Relaxed structures: Pnma Ru4Si3(001) on P-6m2 WC(10-11)

4 cells of Ru4Si3(001) on 8 of WC(10-11), with [010] along [1-543]; the film is strained by +4.1% and +2.0% in the plane and −2.8% along its normal. The learned potential PET-MAD placed the film on the substrate, for up to three pairs of terminations. DFT then relaxed up to 6 Å on each side of the interface, with the rest of the substrate held and the rest of the film rigid, and the same atoms of each slab alone.

The strained slab of Pnma Ru4Si3(001) alone (64 Ru and 48 Si atoms), relaxed in r2SCAN+rVV10:
112
Lattice="7.2623 -3.7887 0 1.4525 11.366 0 0 0 28" pbc="T T F"
Si 4.302 -0.611 6.524
Si 0.671 1.283 6.524
Ru 5.572 1.785 6.532
Ru 1.941 3.68 6.532
Si 6.844 4.125 6.524
Si 3.213 6.019 6.524
Ru 8.114 6.521 6.532
Ru 4.482 8.415 6.532
Ru 6.489 -0.844 7.506
Ru 2.858 1.051 7.506
Si 7.773 1.565 7.482
Si 4.142 3.46 7.482
Ru 5.4 5.786 7.506
Ru 1.769 7.681 7.506
Si 6.684 8.196 7.482
Si 3.053 10.09 7.482
Si 5.219 1.1 8.702
Si 1.588 2.994 8.702
Si 7.761 5.836 8.702
Si 4.13 7.73 8.702
Ru 3.871 -1.398 8.771
Ru 0.24 0.496 8.771
Ru 6.413 3.338 8.771
Ru 2.782 5.232 8.771
Si 6.163 -1.465 9.797
Si 2.532 0.43 9.797
Ru 7.375 0.794 9.811
Ru 3.744 2.688 9.811
Si 5.074 5.166 9.797
Si 1.443 7.06 9.797
Ru 6.286 7.424 9.811
Ru 2.655 9.318 9.811
Ru 4.743 0.22 10.898
Ru 1.111 2.115 10.898
Ru 7.284 4.956 10.898
Ru 3.653 6.851 10.898
Si 5.904 2.381 11.143
Si 2.273 4.275 11.143
Si 8.446 7.117 11.143
Si 4.815 9.011 11.143
Ru 5.706 -2.309 11.976
Ru 2.075 -0.415 11.976
Ru 4.617 4.321 11.976
Ru 0.985 6.216 11.976
Ru 6.976 0.059 12.494
Ru 3.345 1.954 12.494
Ru 5.887 6.689 12.494
Ru 2.256 8.584 12.494
Si 4.61 -0.027 13.302
Si 0.978 1.868 13.302
Si 7.151 4.709 13.302
Si 3.52 6.604 13.302
Ru 5.986 2.534 13.628
Ru 2.355 4.428 13.628
Ru 8.528 7.27 13.628
Ru 4.896 9.164 13.628
Ru 6.105 -1.563 14.632
Ru 2.474 0.332 14.632
Ru 5.016 5.068 14.632
Ru 1.385 6.962 14.632
Si 7.432 0.893 14.66
Si 3.801 2.787 14.66
Si 6.343 7.523 14.66
Si 2.712 9.417 14.66
Ru 5.122 0.937 15.845
Ru 1.491 2.831 15.845
Ru 7.664 5.673 15.845
Ru 4.033 7.567 15.845
Si 3.898 -1.353 15.85
Si 0.267 0.541 15.85
Si 6.44 3.383 15.85
Si 2.809 5.277 15.85
Si 6.501 -0.823 16.931
Si 2.869 1.071 16.931
Ru 7.815 1.617 16.937
Ru 4.183 3.511 16.937
Si 5.411 5.807 16.931
Si 1.78 7.701 16.931
Ru 6.725 8.247 16.937
Ru 3.094 10.141 16.937
Si 5.511 1.666 18.126
Si 1.88 3.56 18.126
Si 8.053 6.402 18.126
Si 4.422 8.296 18.126
Ru 4.273 -0.646 18.2
Ru 0.642 1.248 18.2
Ru 6.815 4.09 18.2
Ru 3.184 5.984 18.2
Ru 6.946 0.005 19.125
Ru 3.314 1.899 19.125
Ru 5.856 6.635 19.125
Ru 2.225 8.529 19.125
Si 5.676 -2.361 19.272
Si 2.045 -0.467 19.272
Si 4.587 4.269 19.272
Si 0.955 6.163 19.272
Ru 5.894 2.379 20.367
Ru 2.263 4.274 20.367
Ru 8.436 7.115 20.367
Ru 4.805 9.009 20.367
Ru 4.677 0.11 20.803
Ru 1.046 2.004 20.803
Ru 7.219 4.845 20.803
Ru 3.588 6.74 20.803
Si 7.318 0.676 21.442
Si 3.687 2.57 21.442
Si 6.229 7.306 21.442
Si 2.597 9.2 21.442
Ru 5.982 -1.795 21.466
Ru 2.351 0.099 21.466
Ru 4.893 4.835 21.466
Ru 1.262 6.729 21.466
